Relaxed point defects in Sc2Zr3S9 (R-3m)

Each is one defect in a periodic cell, named by the atoms that it adds and removes. Nearby atoms may have rearranged, and its site needn't be the most stable one. Unless it was free, the lattice is the bulk crystal's, which may come from another functional.

One S vacancy (S53Sc12Zr18), relaxed in r2SCAN+rVV10:
83
Lattice="-5.53 -9.5782 0 -5.53 9.5782 0 0 -19.1565 -17.714" pbc="T T T"
Zr -9.25 -22.258 -17.694
Zr -7.469 -19.173 -17.694
Zr -9.204 -16.062 -17.629
Zr -7.282 -12.733 -17.629
Sc -5.704 -15.863 -17.445
S -5.621 -26.55 -16.303
S -7.301 -23.429 -16.34
S -3.758 -23.372 -16.314
S -5.481 -20.275 -16.34
S -1.938 -20.17 -16.303
S -9.227 -20.215 -16.243
S -7.444 -17.073 -16.163
S -5.526 -13.752 -16.163
Sc -5.526 -22.352 -14.732
S -5.533 -18.084 -13.265
S -3.695 -14.901 -13.265
S -5.547 -11.801 -13.298
S -7.475 -8.455 -13.31
S -3.613 -8.452 -13.298
S -7.388 -14.891 -13.247
S -9.289 -11.738 -13.183
S -1.787 -11.739 -13.199
S -5.539 -5.243 -13.183
Sc -5.543 -9.571 -12.156
Zr -7.342 -19.077 -11.82
Zr -3.738 -19.078 -11.803
Zr -9.14 -15.959 -11.797
Sc -5.54 -15.958 -11.799
Zr -1.937 -15.959 -11.803
Zr -7.34 -12.84 -11.797
Zr -3.74 -12.838 -11.82
Sc -5.539 -3.187 -11.471
S -7.386 -17.032 -10.359
S -3.689 -17.026 -10.355
S -5.533 -13.823 -10.359
S -7.312 -10.593 -10.431
S -3.761 -10.6 -10.441
S -5.542 -7.528 -10.431
S -5.544 -20.113 -10.327
S -9.142 -13.879 -10.315
S -1.944 -13.877 -10.327
Sc -5.526 -9.581 -8.858
S -9.125 -5.278 -7.384
S -5.521 -5.332 -7.352
S -1.914 -5.28 -7.387
S -3.673 -2.131 -7.352
S -5.522 0.963 -7.384
S -5.518 -11.633 -7.283
S -7.298 -8.557 -7.282
S -3.744 -8.561 -7.283
S -7.369 -2.131 -7.348
Sc -5.519 -15.97 -6.226
Zr -7.323 -6.317 -5.906
Zr -3.718 -6.322 -5.911
Zr -9.122 -3.197 -5.899
Sc -5.52 -3.198 -5.905
Zr -1.914 -3.197 -5.911
Zr -7.322 -0.08 -5.899
Zr -3.72 -0.078 -5.906
Sc -5.519 -9.585 -5.565
S -5.519 -13.913 -4.51
S -9.271 -7.419 -4.514
S -1.771 -7.421 -4.51
S -7.367 -4.266 -4.451
S -3.67 -4.267 -4.464
S -5.519 -1.066 -4.451
S -7.448 -10.698 -4.419
S -3.593 -10.697 -4.411
S -5.52 -7.357 -4.419
Sc -5.522 3.188 -2.969
S -5.402 -5.34 -1.589
S -3.607 -2.23 -1.589
S -7.466 -2.075 -1.471
S -9.196 1.087 -1.434
S -1.917 1.106 -1.409
S -7.332 4.233 -1.387
S -5.54 7.421 -1.434
S -5.493 1.196 -1.269
S -3.783 4.159 -1.269
Sc -5.549 -3.182 -0.27
Zr -7.113 -6.288 -0.237
Zr -3.641 -0.274 -0.237
Sc -0.023 0.013 -0.016
